Relaxed structures from a DFT study of Fe on C's site in SiC (P63mc); 4H polytype, quasi-cubic (k) C site, neutral, Fe relaxed off the site, like an interstitial beside a vacancy

They can include metastable forms, forms that only their symmetry keeps from distorting, and reference structures, such as a clean host or a free molecule. Many lattices were held, and may come from another functional.

A supercell with the defect (35 C, 1 Fe and 36 Si atoms), relaxed in r2SCAN:
72
Lattice="9.228 0 0 4.614 7.9917 0 0 0 10.0714" pbc="T T T"
Si 7.687 2.647 0.01
Si 4.602 2.656 0.004
Si 6.137 5.332 0.01
Fe 0.921 0.531 1.499
C 3.102 0 1.89
C 6.217 0.024 1.865
C 1.553 2.683 1.889
C 4.599 2.654 1.89
C 7.655 2.704 1.902
C 6.17 5.275 1.901
C 9.245 5.336 1.885
C 3.13 5.37 1.866
Si 12.513 7.223 2.415
Si 6.147 1.792 2.517
Si 4.626 4.425 2.517
Si 7.702 4.446 2.529
Si 10.797 4.475 2.511
Si 9.276 7.111 2.511
Si 3.08 1.776 2.551
Si 9.154 1.915 2.634
Si 6.237 6.969 2.633
C 3.071 1.772 4.431
C 6.155 1.787 4.41
C 4.626 4.435 4.411
C 7.704 4.447 4.418
C 10.785 4.457 4.4
C 9.255 7.109 4.4
C 12.363 7.137 4.355
C 9.217 1.827 4.485
C 6.191 7.067 4.484
Si 0.03 0.016 5.03
Si 6.183 0.004 4.998
Si 4.615 2.663 5.042
Si 9.243 5.335 5.032
Si 3.096 5.351 4.998
Si 7.676 2.687 5.068
Si 10.774 2.686 5.054
Si 6.166 5.303 5.068
Si 7.715 7.985 5.053
C 4.611 2.661 6.927
C 7.673 2.675 6.936
C 10.763 2.664 6.938
C 6.154 5.306 6.937
C 9.226 5.325 6.919
C 12.295 5.326 6.886
C 4.612 7.989 6.916
C 7.69 7.987 6.937
C 10.761 7.983 6.887
Si 4.614 0.883 7.549
Si 7.666 0.89 7.511
Si 3.073 3.553 7.549
Si 4.605 6.192 7.512
Si 10.766 6.214 7.536
Si 1.531 0.882 7.56
Si 6.141 3.544 7.582
Si 9.219 3.551 7.558
Si 7.686 6.207 7.558
C 4.6 0.882 9.441
C 7.628 0.892 9.377
C 3.065 3.541 9.441
C 9.211 3.549 9.449
C 4.587 6.159 9.378
C 7.68 6.201 9.45
C 10.758 6.21 9.435
C 1.531 0.882 9.457
C 6.143 3.545 9.469
Si 13.733 7.928 9.9
Si 6.136 0 10.053
Si 10.745 2.677 10.061
Si 3.069 5.312 10.054
Si 9.223 5.324 10.07
Si 7.692 7.965 10.062

A supercell with the defect (127 C, 1 Fe and 128 Si atoms), relaxed in r2SCAN:
256
Lattice="12.304 0 0 6.152 10.6556 0 0 0 20.1428" pbc="T T T"
Si 4.599 2.655 0.005
Si 7.679 2.66 -0.002
Si 10.76 2.65 0.008
Si 6.143 5.32 -0.002
Si 9.219 5.322 0.002
Si 12.294 5.327 0.004
Si 15.371 5.321 0.001
Si 7.675 7.993 0.009
Si 10.76 7.983 0.004
Si 12.295 10.651 0
Fe 0.898 0.518 1.521
C 3.074 0 1.891
C 6.171 0 1.889
C 9.299 0.031 1.866
C 4.605 2.659 1.894
C 7.678 2.666 1.887
C 10.717 2.728 1.904
C 13.84 2.664 1.892
C 3.086 5.344 1.889
C 6.148 5.316 1.887
C 9.227 5.327 1.889
C 12.306 5.338 1.893
C 7.721 7.916 1.904
C 4.676 8.037 1.866
C 10.776 7.988 1.893
C 13.867 8.005 1.881
Si 17.146 9.899 2.415
Si 6.15 1.778 2.52
Si 9.221 1.8 2.519
Si 4.614 4.438 2.52
Si 7.691 4.44 2.52
Si 10.753 4.474 2.53
Si 13.845 4.453 2.525
Si 6.169 7.086 2.519
Si 9.251 7.075 2.53
Si 12.327 7.117 2.521
Si 15.42 7.146 2.511
Si 10.778 9.764 2.525
Si 13.899 9.78 2.511
Si 3.077 1.777 2.554
Si 12.209 1.919 2.64
Si 7.766 9.613 2.641
C 3.075 1.776 4.434
C 6.158 1.782 4.415
C 9.237 1.795 4.415
C 4.622 4.443 4.415
C 7.699 4.445 4.416
C 10.774 4.459 4.425
C 13.858 4.459 4.416
C 6.172 7.103 4.416
C 9.248 7.102 4.425
C 12.327 7.117 4.414
C 15.409 7.128 4.404
C 10.79 9.772 4.417
C 13.877 9.782 4.404
C 16.985 9.807 4.363
C 12.294 1.833 4.493
C 7.734 9.731 4.493
Si 0.035 0.02 5.044
Si 6.177 0.005 5.033
Si 9.271 0.013 5.01
Si 4.62 2.667 5.044
Si 7.695 2.67 5.04
Si 3.093 5.347 5.033
Si 6.16 5.329 5.04
Si 9.235 5.332 5.049
Si 12.316 5.342 5.042
Si 4.646 8.022 5.01
Si 10.784 7.995 5.042
Si 13.867 8.006 5.031
Si 10.754 2.694 5.08
Si 13.853 2.69 5.063
Si 7.71 7.966 5.08
Si 9.256 10.652 5.063
C 0.018 0.01 6.933
C 3.093 0.004 6.942
C 6.167 0.004 6.922
C 9.249 0.005 6.909
C 1.55 2.676 6.942
C 4.621 2.668 6.929
C 7.695 2.669 6.928
C 3.086 5.338 6.922
C 6.159 5.33 6.928
C 9.233 5.33 6.936
C 12.313 5.335 6.928
C 4.63 8.007 6.909
C 10.777 7.995 6.928
C 13.855 7.999 6.919
C 10.762 2.678 6.953
C 7.7 7.981 6.953
Si 7.705 0.889 7.548
Si 4.623 6.227 7.548
Si 15.394 8.887 7.546
Si 1.551 0.895 7.565
Si 4.628 0.891 7.562
Si 10.777 0.893 7.559
Si 3.086 3.562 7.562
Si 6.156 3.554 7.559
Si 9.226 3.557 7.572
Si 12.309 3.56 7.566
Si 7.694 6.211 7.572
Si 10.772 6.219 7.56
Si 13.851 6.223 7.553
Si 6.162 8.886 7.559
Si 9.238 8.88 7.566
Si 12.315 8.883 7.553
C 7.694 0.887 9.444
C 4.616 6.219 9.444
C 13.844 6.217 9.447
C 12.307 8.88 9.447
C 15.383 8.881 9.442
C 1.543 0.89 9.456
C 4.619 0.889 9.453
C 10.769 0.888 9.451
C 3.08 3.555 9.453
C 6.152 3.551 9.451
C 9.225 3.553 9.46
C 12.305 3.554 9.456
C 7.69 6.212 9.46
C 10.766 6.215 9.453
C 6.154 8.881 9.451
C 9.231 8.879 9.456
Si 0.003 0.001 10.073
Si 3.08 0.001 10.075
Si 6.156 0 10.071
Si 9.231 0 10.069
Si 1.542 2.667 10.075
Si 4.616 2.665 10.076
Si 7.689 2.663 10.074
Si 10.767 2.665 10.075
Si 3.079 5.331 10.071
Si 6.151 5.327 10.074
Si 9.229 5.328 10.079
Si 12.307 5.33 10.074
Si 4.616 7.994 10.069
Si 7.692 7.991 10.075
Si 10.77 7.992 10.074
Si 13.845 7.993 10.067
C -0.001 -0.001 11.959
C 3.075 -0.001 11.961
C 1.537 2.663 11.961
C 4.611 2.662 11.962
C 7.686 2.662 11.96
C 10.764 2.663 11.96
C 3.074 5.326 11.958
C 6.148 5.325 11.96
C 9.226 5.327 11.962
C 12.303 5.327 11.96
C 7.688 7.99 11.96
C 10.765 7.991 11.96
C 13.84 7.99 11.954
C 16.915 7.989 11.956
C 12.302 10.654 11.958
C 15.377 10.654 11.956
Si 3.074 1.775 12.593
Si 6.149 1.774 12.591
Si 9.225 1.775 12.586
Si 12.302 1.776 12.588
Si 4.611 4.438 12.591
Si 7.687 4.438 12.59
Si 10.765 4.44 12.589
Si 13.84 4.439 12.591
Si 6.15 7.102 12.587
Si 9.228 7.102 12.589
Si 12.303 7.103 12.589
Si 15.376 7.102 12.585
Si 7.689 9.767 12.588
Si 10.764 9.767 12.591
Si 13.838 9.765 12.585
Si 16.915 9.766 12.584
C 3.07 1.773 14.487
C 6.146 1.773 14.484
C 9.221 1.774 14.478
C 12.298 1.774 14.48
C 4.608 4.437 14.484
C 7.685 4.438 14.483
C 10.761 4.44 14.479
C 13.836 4.435 14.485
C 6.146 7.1 14.478
C 9.226 7.1 14.479
C 12.298 7.101 14.482
C 15.37 7.098 14.475
C 7.685 9.764 14.48
C 10.759 9.765 14.485
C 13.831 9.762 14.475
C 16.91 9.763 14.474
Si 4.607 2.66 15.108
Si 7.683 2.661 15.106
Si 10.758 2.665 15.096
Si 13.834 2.658 15.109
Si 6.146 5.324 15.106
Si 9.222 5.325 15.106
Si 12.297 5.324 15.106
Si 15.372 5.323 15.105
Si 7.687 7.985 15.096
Si 10.76 7.988 15.106
Si 13.833 7.987 15.103
Si 16.905 7.983 15.09
Si 15.366 10.649 15.09
Si 9.218 10.651 15.109
Si 12.295 10.651 15.105
Si 18.447 10.651 15.095
C 4.602 2.657 16.996
C 7.679 2.659 16.993
C 10.753 2.666 16.978
C 13.827 2.653 17
C 6.142 5.321 16.993
C 9.219 5.322 16.995
C 12.293 5.322 16.995
C 15.367 5.318 16.993
C 7.685 7.979 16.978
C 10.755 7.986 16.995
C 13.829 7.984 16.991
C 16.896 7.976 16.969
C 9.211 10.648 17
C 12.289 10.649 16.993
C 15.355 10.644 16.969
C 18.436 10.644 16.98
Si 1.515 0.875 17.626
Si 4.6 0.881 17.628
Si 7.673 0.881 17.618
Si 10.729 0.888 17.577
Si 3.063 3.542 17.628
Si 6.14 3.544 17.626
Si 9.216 3.546 17.626
Si 12.288 3.545 17.623
Si 4.6 6.204 17.619
Si 7.68 6.208 17.626
Si 10.755 6.209 17.627
Si 13.831 6.208 17.625
Si 6.134 8.847 17.577
Si 9.214 8.868 17.623
Si 12.292 8.873 17.625
Si 15.367 8.872 17.612
C 10.701 0.894 19.445
C 6.125 8.819 19.445
C 1.525 0.88 19.529
C 4.6 0.879 19.522
C 7.668 0.883 19.512
C 3.062 3.543 19.522
C 6.137 3.543 19.519
C 9.219 3.545 19.521
C 12.283 3.549 19.519
C 4.599 6.198 19.512
C 7.68 6.211 19.521
C 10.756 6.209 19.521
C 13.832 6.209 19.519
C 9.215 8.863 19.519
C 12.294 8.873 19.519
C 15.372 8.874 19.508
Si 18.343 10.59 19.972
Si 9.209 0.003 20.123
Si 13.815 2.674 20.135
Si 4.607 7.973 20.124
Si 13.839 7.99 20.137
Si 9.224 10.627 20.134

A supercell with the defect (35 C, 1 Fe and 36 Si atoms), relaxed in HSE06 with r2SCAN's correction to the forces for the k-mesh:
72
Lattice="9.2062 0 0 4.6031 7.9728 0 0 0 10.0483" pbc="T T T"
Si 4.584 2.646 0.009
Si 7.663 2.637 0.015
Si 6.116 5.316 0.015
Si 9.196 5.308 0.003
Fe 0.915 0.527 1.499
C 6.206 0.023 1.865
C 4.584 2.646 1.891
C 1.542 2.671 1.891
C 7.635 2.697 1.902
C 6.154 5.261 1.901
C 9.223 5.323 1.885
C 3.123 5.361 1.866
C 7.689 7.97 1.892
Si 12.506 7.22 2.403
Si 3.071 1.772 2.549
Si 6.133 1.788 2.514
Si 4.615 4.416 2.515
Si 7.686 4.438 2.527
Si 10.774 4.467 2.509
Si 9.256 7.097 2.509
Si 9.13 1.906 2.636
Si 6.216 6.953 2.635
C 12.343 7.128 4.342
C 3.068 1.773 4.426
C 6.145 1.789 4.404
C 4.621 4.43 4.404
C 7.692 4.443 4.411
C 10.765 4.453 4.394
C 9.238 7.099 4.393
C 9.2 1.828 4.482
C 6.182 7.057 4.482
Si 0.033 0.02 5.024
Si 6.173 0.007 4.986
Si 4.606 2.66 5.034
Si 10.751 2.684 5.048
Si 3.091 5.344 4.987
Si 9.224 5.326 5.024
Si 7.7 7.97 5.047
Si 7.659 2.685 5.06
Si 6.153 5.292 5.061
C 4.598 2.654 6.916
C 7.653 2.668 6.925
C 10.736 2.656 6.929
C 6.138 5.292 6.926
C 9.203 5.312 6.908
C 12.265 5.313 6.872
C 7.669 7.968 6.928
C 10.735 7.963 6.873
C 13.805 7.969 6.907
Si 4.599 0.878 7.536
Si 7.644 0.885 7.497
Si 3.062 3.542 7.536
Si 9.193 3.54 7.545
Si 4.59 6.175 7.498
Si 7.664 6.189 7.545
Si 10.737 6.197 7.523
Si 1.522 0.876 7.55
Si 6.122 3.533 7.571
C 1.513 0.871 9.446
C 4.578 0.874 9.424
C 7.599 0.885 9.359
C 3.048 3.526 9.424
C 9.181 3.534 9.432
C 4.567 6.136 9.36
C 7.653 6.18 9.433
C 10.724 6.19 9.417
C 6.119 3.531 9.453
Si 13.688 7.903 9.885
Si 10.714 2.666 10.043
Si 12.261 5.296 10.035
Si 7.666 7.944 10.044
Si 10.718 7.97 10.035

A supercell with the defect (35 C, 1 Fe and 36 Si atoms), relaxed in PBEsol with r2SCAN's correction to the forces for the k-mesh:
72
Lattice="9.2371 0 0 4.6185 7.9995 0 0 0 10.0796" pbc="T T T"
Si 7.689 2.644 0.016
Si 4.598 2.654 0.009
Si 6.135 5.335 0.016
Si 9.225 5.325 0.003
Fe 0.974 0.563 1.486
C 6.225 0.021 1.873
C 4.598 2.653 1.897
C 7.659 2.703 1.907
C 10.788 2.689 1.895
C 6.171 5.279 1.906
C 9.253 5.34 1.891
C 3.131 5.379 1.875
C 7.726 7.995 1.898
Si 12.521 7.229 2.425
Si 6.151 1.794 2.524
Si 4.629 4.429 2.524
Si 7.711 4.453 2.536
Si 10.808 4.479 2.517
Si 9.286 7.119 2.517
Si 3.079 1.777 2.561
Si 9.171 1.926 2.638
Si 6.254 6.98 2.636
C 3.077 1.779 4.442
C 6.164 1.795 4.419
C 4.635 4.444 4.419
C 7.716 4.457 4.425
C 10.8 4.468 4.408
C 9.268 7.121 4.407
C 12.38 7.15 4.359
C 9.23 1.832 4.491
C 6.199 7.081 4.49
Si 0.032 0.02 5.038
Si 6.19 0.007 5.006
Si 9.254 5.344 5.04
Si 3.1 5.359 5.006
Si 4.619 2.668 5.052
Si 7.682 2.693 5.076
Si 10.786 2.693 5.063
Si 6.171 5.31 5.076
Si 7.724 7.996 5.062
C 4.613 2.662 6.938
C 7.678 2.676 6.948
C 10.77 2.665 6.948
C 6.157 5.31 6.948
C 9.233 5.329 6.929
C 12.305 5.331 6.896
C 7.694 7.993 6.947
C 10.77 7.989 6.897
C 13.85 7.995 6.926
Si 7.67 0.887 7.522
Si 4.604 6.196 7.523
Si 10.771 6.217 7.547
Si 1.528 0.879 7.571
Si 4.614 0.88 7.56
Si 6.141 3.544 7.596
Si 3.071 3.553 7.56
Si 9.223 3.551 7.568
Si 7.688 6.209 7.568
C 7.627 0.886 9.393
C 4.581 6.16 9.394
C 10.758 6.209 9.448
C 1.523 0.876 9.465
C 4.593 0.876 9.454
C 3.058 3.537 9.454
C 6.139 3.542 9.484
C 9.209 3.546 9.461
C 7.677 6.198 9.461
Si 13.748 7.938 9.912
Si 10.745 2.676 10.073
Si 12.3 5.314 10.068
Si 7.69 7.966 10.074
Si 10.753 7.995 10.067
